Relaxed crystal structures

CoPtHg8 (Pm-3m), relaxed in r2SCAN:
{"group": "Pm-3m", "cell": {"a": 6.208}, "sites": [["Co", "1a", 0, 0, 0], ["Pt", "1b", 0.5, 0.5, 0.5], ["Hg", "8g", 0.2448, 0.2448, 0.2448]]}

Na2PtAu3 (R-3m), relaxed in r2SCAN:
{"group": "R-3m", "cell": {"a": 5.52, "c": 13.32}, "sites": [["Pt", "3a", 0, 0, 0], ["Au", "9d", 0.5, 0, 0.5], ["Na", "6c", 0, 0, 0.3725]]}

ScPtAu8 (P4/m), relaxed in r2SCAN:
{"group": "P4/m", "cell": {"a": 6.474, "c": 4.144}, "sites": [["Sc", "1a", 0, 0, 0], ["Pt", "1d", 0.5, 0.5, 0.5], ["Au", "4j", 0.2021, 0.3969, 0], ["Au", "4k", 0.2983, 0.1017, 0.5]]}

K2PtAu3 (R-3m), relaxed in r2SCAN:
{"group": "R-3m", "cell": {"a": 5.725, "c": 13.678}, "sites": [["Pt", "3a", 0, 0, 0], ["Au", "9d", 0.5, 0, 0.5], ["K", "6c", 0, 0, 0.3742]]}

KPt2Hg4 (P4/mmm), relaxed in r2SCAN:
{"group": "P4/mmm", "cell": {"a": 4.148, "c": 9.992}, "sites": [["K", "1b", 0, 0, 0.5], ["Pt", "1a", 0, 0, 0], ["Pt", "1c", 0.5, 0.5, 0], ["Hg", "4i", 0, 0.5, 0.2088]]}
